Relaxed structures: P63mc ZnO(10-10) on Pmn21 Ag3PS4(110)

4 cells of ZnO(10-10) on 1 of Ag3PS4(110), with [1-210] along [001]; the film is strained by +0.4% and −1.9% in the plane and +0.9% along its normal. The learned potential PET-MAD placed the film on the substrate, for up to three pairs of terminations. DFT then relaxed up to 6 Å on each side of the interface, with the rest of the substrate held and the rest of the film rigid, and the same atoms of each slab alone.

The interface (30 Ag, 64 O, 10 P, 40 S and 64 Zn atoms), relaxed in r2SCAN+rVV10:
208
Lattice="6.4887 0 0 0 10.2028 0 0 0 60.48" pbc="T T F"
S 2.796 2.796 6.897
S 5.881 5.704 7.401
Ag 0.504 3.482 7.495
Ag 3.563 4.923 7.904
S 2.809 9.901 7.925
S 5.54 1.504 8.213
P 3.485 1.573 8.386
Ag 0.564 9.786 8.908
P 0.024 6.141 9.294
S 2.07 6.284 9.353
S 5.683 7.964 9.793
Ag 3.175 8.554 9.954
S 2.875 2.144 10.303
Ag 0.364 2.407 10.279
S 5.83 4.733 10.646
Ag 3.256 4.637 10.928
Ag 6.468 8.892 11.991
S 2.545 8.57 12.346
Ag 3.581 0.639 12.352
S 6.021 1.161 12.396
Ag 0.337 5.295 12.843
S 2.776 5.39 13.358
P 3.411 7.319 13.725
S 5.451 7.331 13.712
P 0.167 1.714 14.28
S 2.207 1.702 14.293
S 6.021 3.643 14.647
Ag 3.581 3.738 15.163
S 2.776 7.871 15.609
S 5.789 0.463 15.66
Ag 0.337 8.394 15.653
Ag 3.223 0.141 16.015
Ag 6.468 4.287 17.068
S 2.545 3.965 17.423
Ag 3.581 6.236 17.429
S 6.021 6.759 17.473
Ag 0.337 0.69 17.92
S 2.776 0.785 18.436
P 3.411 2.714 18.802
S 5.451 2.725 18.789
P 0.167 7.311 19.358
S 2.207 7.3 19.37
S 6.021 9.24 19.724
Ag 3.581 9.335 20.24
S 2.776 3.266 20.686
Ag 0.337 3.789 20.731
S 5.789 6.06 20.737
Ag 3.223 5.738 21.092
Ag 6.468 9.884 22.145
Ag 3.581 1.631 22.506
S 2.545 9.562 22.5
S 6.021 2.154 22.551
Ag 0.337 6.287 22.997
S 2.776 6.382 23.513
P 3.411 8.311 23.879
S 5.451 8.323 23.866
P 0.167 2.706 24.435
S 2.207 2.694 24.448
S 6.021 4.635 24.801
Ag 3.581 4.73 25.317
S 5.789 1.455 25.814
S 2.776 8.864 25.763
Ag 0.337 9.386 25.808
Ag 3.282 1.085 26.024
Ag 0.011 5.094 27.313
S 2.586 5.094 27.583
S 6.064 7.712 27.661
Ag 3.554 7.47 27.835
Ag 0.342 1.985 28.013
S 2.796 1.771 28.401
P 3.305 3.688 28.901
S 5.335 3.794 29.19
P 0.05 8.629 29.454
S 5.885 0.301 29.66
S 2.15 8.556 29.711
Ag 3.426 0.527 30.566
S 2.323 4.015 30.696
Ag 0.163 5.298 30.744
S 5.641 7.56 30.971
Ag 2.812 6.713 31.141
O 3.179 0.375 32.834
Zn 3.177 3.72 32.911
Zn 6.348 8.78 32.868
O 6.412 0.459 32.99
O 6.413 5.396 33.103
O 3.183 5.655 33.067
Zn 3.133 8.694 33.109
Zn 6.419 3.519 33.289
Zn 1.572 0.971 33.763
Zn 4.769 0.962 33.792
O 4.695 2.955 33.831
O 1.456 8.098 33.839
O 1.64 2.957 33.868
Zn 1.508 6.132 33.917
Zn 4.84 6.148 33.919
O 4.774 8.107 33.917
O 1.551 0.446 35.714
O 4.774 0.462 35.734
Zn 1.508 8.69 35.736
Zn 4.758 3.548 35.755
Zn 1.564 3.556 35.768
O 1.542 5.521 35.79
O 4.783 5.511 35.788
Zn 4.781 8.704 35.783
Zn 3.153 0.994 36.678
Zn 6.414 1.001 36.659
O 3.163 2.967 36.701
O 6.404 2.981 36.664
Zn 3.165 6.126 36.69
Zn 6.404 6.107 36.694
O 3.136 8.098 36.675
O 6.399 8.082 36.688
O 3.159 0.433 38.559
O 6.403 0.433 38.559
Zn 3.158 3.556 38.559
Zn 6.403 3.556 38.559
O 3.159 5.534 38.559
O 6.403 5.534 38.559
Zn 3.158 8.658 38.559
Zn 6.403 8.658 38.559
Zn 1.536 1.006 39.505
Zn 4.78 1.006 39.505
O 1.536 2.983 39.506
O 4.781 2.983 39.506
Zn 1.536 6.107 39.505
Zn 4.78 6.107 39.505
O 1.536 8.084 39.506
O 4.781 8.084 39.506
O 1.536 0.433 41.382
O 4.781 0.433 41.382
Zn 1.536 3.556 41.383
Zn 4.78 3.556 41.383
O 1.536 5.534 41.382
O 4.781 5.534 41.382
Zn 1.536 8.658 41.383
Zn 4.78 8.658 41.383
Zn 3.158 1.006 42.328
Zn 6.403 1.006 42.328
O 3.159 2.983 42.329
O 6.403 2.983 42.329
Zn 3.158 6.107 42.328
Zn 6.403 6.107 42.328
O 3.159 8.084 42.329
O 6.403 8.084 42.329
O 3.159 0.433 44.205
O 6.403 0.433 44.205
Zn 3.158 3.556 44.206
Zn 6.403 3.556 44.206
O 3.159 5.534 44.205
O 6.403 5.534 44.205
Zn 3.158 8.658 44.206
Zn 6.403 8.658 44.206
Zn 1.536 1.006 45.151
Zn 4.78 1.006 45.151
O 1.536 2.983 45.152
O 4.781 2.983 45.152
Zn 1.536 6.107 45.151
Zn 4.78 6.107 45.151
O 1.536 8.084 45.152
O 4.781 8.084 45.152
O 1.536 0.433 47.028
O 4.781 0.433 47.028
Zn 1.536 3.556 47.029
Zn 4.78 3.556 47.029
O 1.536 5.534 47.028
O 4.781 5.534 47.028
Zn 1.536 8.658 47.029
Zn 4.78 8.658 47.029
Zn 3.158 1.006 47.974
Zn 6.403 1.006 47.974
O 3.159 2.983 47.975
O 6.403 2.983 47.975
Zn 3.158 6.107 47.974
Zn 6.403 6.107 47.974
O 3.159 8.084 47.975
O 6.403 8.084 47.975
O 3.158 0.418 49.838
O 6.402 0.418 49.838
O 3.158 5.52 49.838
O 6.402 5.52 49.838
Zn 3.159 3.541 49.869
Zn 6.403 3.541 49.869
Zn 3.159 8.643 49.869
Zn 6.403 8.643 49.869
Zn 1.535 1.022 50.729
Zn 4.779 1.022 50.729
Zn 1.535 6.123 50.729
Zn 4.779 6.123 50.729
O 1.536 2.982 50.804
O 4.781 2.982 50.804
O 1.536 8.083 50.804
O 4.781 8.083 50.804
O 1.535 0.42 52.637
O 4.779 0.42 52.637
O 1.535 5.521 52.637
O 4.779 5.521 52.637
Zn 1.535 3.562 52.762
Zn 4.779 3.562 52.762
Zn 1.535 8.663 52.762
Zn 4.779 8.663 52.762
Zn 3.157 1.189 53.271
Zn 6.401 1.189 53.271
Zn 3.157 6.29 53.271
Zn 6.401 6.29 53.271
O 3.157 3.004 53.588
O 6.402 3.004 53.588
O 3.157 8.105 53.588
O 6.402 8.105 53.588

The strained slab of P63mc ZnO(10-10) alone (64 O and 64 Zn atoms), relaxed in r2SCAN+rVV10:
128
Lattice="6.4887 0 0 0 10.2028 0 0 0 34.56" pbc="T T F"
O 3.161 0.441 6.959
O 6.405 0.441 6.959
O 3.16 5.542 6.959
O 6.405 5.541 6.959
Zn 3.16 3.727 7.276
Zn 6.405 3.727 7.275
Zn 3.16 8.828 7.276
Zn 6.404 8.829 7.276
Zn 1.539 0.998 7.785
Zn 4.783 0.998 7.785
Zn 1.538 6.1 7.785
Zn 4.783 6.099 7.785
O 1.538 2.958 7.91
O 4.784 2.958 7.909
O 1.538 8.06 7.91
O 4.782 8.059 7.91
O 1.54 0.418 9.743
O 4.784 0.418 9.744
O 1.54 5.519 9.743
O 4.784 5.519 9.743
Zn 1.539 3.56 9.817
Zn 4.783 3.56 9.817
Zn 1.539 8.661 9.817
Zn 4.783 8.661 9.817
Zn 3.162 0.978 10.678
Zn 6.406 0.978 10.678
O 3.161 2.956 10.708
O 6.405 2.957 10.708
Zn 3.162 6.079 10.678
Zn 6.406 6.079 10.678
O 3.162 8.057 10.708
O 6.406 8.058 10.708
O 3.162 0.42 12.572
O 6.406 0.42 12.572
Zn 3.162 3.543 12.573
Zn 6.406 3.543 12.573
O 3.162 5.522 12.572
O 6.406 5.522 12.572
Zn 3.162 8.645 12.573
Zn 6.406 8.645 12.573
Zn 1.54 0.993 13.518
Zn 4.784 0.993 13.518
O 1.54 2.97 13.519
O 4.784 2.97 13.519
Zn 1.54 6.094 13.518
Zn 4.784 6.094 13.518
O 1.54 8.072 13.519
O 4.784 8.072 13.519
O 1.54 0.42 15.395
O 4.784 0.42 15.395
Zn 1.539 3.543 15.396
Zn 4.784 3.543 15.396
O 1.54 5.522 15.395
O 4.784 5.522 15.395
Zn 1.539 8.645 15.396
Zn 4.784 8.645 15.396
Zn 3.162 0.993 16.341
Zn 6.406 0.993 16.341
O 3.162 2.97 16.342
O 6.406 2.97 16.342
Zn 3.162 6.094 16.341
Zn 6.406 6.094 16.341
O 3.162 8.072 16.342
O 6.406 8.072 16.342
O 3.162 0.42 18.218
O 6.406 0.42 18.218
Zn 3.162 3.543 18.219
Zn 6.406 3.543 18.219
O 3.162 5.522 18.218
O 6.406 5.522 18.218
Zn 3.162 8.645 18.219
Zn 6.406 8.645 18.219
Zn 1.54 0.993 19.164
Zn 4.784 0.993 19.164
O 1.54 2.97 19.166
O 4.784 2.97 19.166
Zn 1.54 6.094 19.164
Zn 4.784 6.094 19.164
O 1.54 8.072 19.166
O 4.784 8.072 19.166
O 1.54 0.42 21.042
O 4.784 0.42 21.042
Zn 1.539 3.543 21.042
Zn 4.784 3.543 21.042
O 1.54 5.522 21.042
O 4.784 5.522 21.042
Zn 1.539 8.645 21.042
Zn 4.784 8.645 21.042
Zn 3.162 0.993 21.987
Zn 6.406 0.993 21.987
O 3.162 2.97 21.989
O 6.406 2.97 21.989
Zn 3.162 6.094 21.987
Zn 6.406 6.094 21.987
O 3.162 8.072 21.989
O 6.406 8.072 21.989
O 3.161 0.405 23.852
O 6.405 0.405 23.852
Zn 3.162 3.528 23.882
Zn 6.406 3.528 23.882
O 3.161 5.507 23.852
O 6.405 5.507 23.852
Zn 3.162 8.63 23.882
Zn 6.406 8.63 23.882
Zn 1.538 1.009 24.743
Zn 4.783 1.009 24.743
Zn 1.538 6.111 24.743
Zn 4.783 6.111 24.743
O 1.54 2.969 24.817
O 4.784 2.969 24.817
O 1.54 8.07 24.817
O 4.784 8.07 24.817
O 1.538 0.407 26.65
O 4.783 0.407 26.65
O 1.538 5.509 26.65
O 4.783 5.509 26.65
Zn 1.539 3.549 26.775
Zn 4.783 3.549 26.775
Zn 1.539 8.65 26.775
Zn 4.783 8.65 26.775
Zn 3.16 1.176 27.284
Zn 6.405 1.176 27.284
Zn 3.16 6.277 27.284
Zn 6.405 6.277 27.284
O 3.161 2.991 27.601
O 6.405 2.991 27.601
O 3.161 8.092 27.601
O 6.405 8.092 27.601
